Relaxed structures: Fm-3m Ni(100) on Pca21 HfO2(100)

4 cells of Ni(100) on 1 of HfO2(100), with [01-1] along [010]; the film is strained by +2.7% and +2.2% in the plane and −2.7% along its normal. The learned potential PET-MAD placed the film on the substrate, for up to three pairs of terminations. DFT then relaxed up to 6 Å on each side of the interface, with the rest of the substrate held and the rest of the film rigid, and the same atoms of each slab alone.

The interface (Hf14Ni28O28), relaxed in r2SCAN+rVV10:
70
Lattice="5.0147 0 0 0 5.0371 0 0 0 43.2" pbc="T T F"
O 0.015 3.817 6.892
O 2.463 1.127 7.078
Hf 1.203 2.534 7.827
Hf 3.792 4.989 8.008
O 2.72 3.434 8.695
O 0.083 1.286 8.943
O 0.11 3.794 9.482
O 2.738 0.844 9.82
Hf 3.818 2.518 10.417
Hf 1.179 5.009 10.742
O 2.18 3.27 11.313
O 4.831 1.26 11.734
O 4.823 3.772 12.041
O 2.146 0.694 12.528
Hf 1.165 2.522 13.047
Hf 3.849 0.003 13.388
O 2.869 3.213 13.906
O 0.203 1.261 14.443
O 0.203 3.779 14.603
O 2.869 0.694 15.14
Hf 3.849 2.522 15.658
Hf 1.165 0.003 15.999
O 2.146 3.213 16.517
O 4.812 1.261 17.055
O 4.812 3.779 17.214
O 2.146 0.694 17.751
Hf 1.165 2.522 18.269
Hf 3.849 0.003 18.61
O 2.869 3.213 19.129
O 0.202 1.252 19.629
O 0.195 3.774 19.887
O 2.848 0.732 20.351
Hf 3.845 2.508 20.904
Hf 1.186 0.003 21.23
O 2.249 3.323 21.833
O 4.857 1.252 22.187
O 4.882 3.767 22.599
O 2.207 0.835 22.96
Hf 1.186 2.477 23.59
Hf 3.799 5.028 23.787
O 2.605 3.55 24.561
O 4.991 1.3 24.738
Ni 1.278 3.717 26.119
Ni 1.32 1.165 26.206
Ni 3.844 3.684 26.161
Ni 3.745 1.159 26.251
Ni 2.534 2.432 27.879
Ni 0.054 2.456 27.871
Ni 0.042 4.911 27.863
Ni 2.541 4.953 27.875
Ni 3.806 1.175 29.549
Ni 1.289 1.168 29.555
Ni 1.294 3.692 29.568
Ni 3.798 3.686 29.56
Ni 0.039 2.431 31.239
Ni 2.547 2.431 31.239
Ni 0.039 4.949 31.239
Ni 2.547 4.949 31.239
Ni 1.293 1.172 32.926
Ni 3.8 1.172 32.926
Ni 1.293 3.69 32.926
Ni 3.8 3.69 32.926
Ni 0.039 2.431 34.614
Ni 2.547 2.431 34.614
Ni 0.039 4.949 34.614
Ni 2.547 4.949 34.614
Ni 1.293 1.172 36.302
Ni 3.8 1.172 36.302
Ni 1.293 3.69 36.302
Ni 3.8 3.69 36.302

The strained slab of Fm-3m Ni(100) alone (Ni28), relaxed in r2SCAN+rVV10:
28
Lattice="5.0147 0 0 0 5.0371 0 0 0 24" pbc="T T F"
Ni 1.292 1.184 6.998
Ni 3.799 1.184 6.998
Ni 1.292 3.702 6.998
Ni 3.799 3.702 6.998
Ni 0.038 2.443 8.61
Ni 2.545 2.443 8.61
Ni 0.038 4.962 8.61
Ni 2.545 4.962 8.61
Ni 1.291 1.184 10.316
Ni 3.799 1.184 10.316
Ni 1.291 3.702 10.316
Ni 3.799 3.702 10.316
Ni 0.038 2.443 12
Ni 2.545 2.443 12
Ni 0.038 4.962 12
Ni 2.545 4.962 12
Ni 1.291 1.184 13.688
Ni 3.799 1.184 13.688
Ni 1.291 3.702 13.688
Ni 3.799 3.702 13.688
Ni 0.038 2.443 15.376
Ni 2.545 2.443 15.376
Ni 0.038 4.962 15.376
Ni 2.545 4.962 15.376
Ni 1.291 1.184 17.064
Ni 3.799 1.184 17.064
Ni 1.291 3.702 17.064
Ni 3.799 3.702 17.064
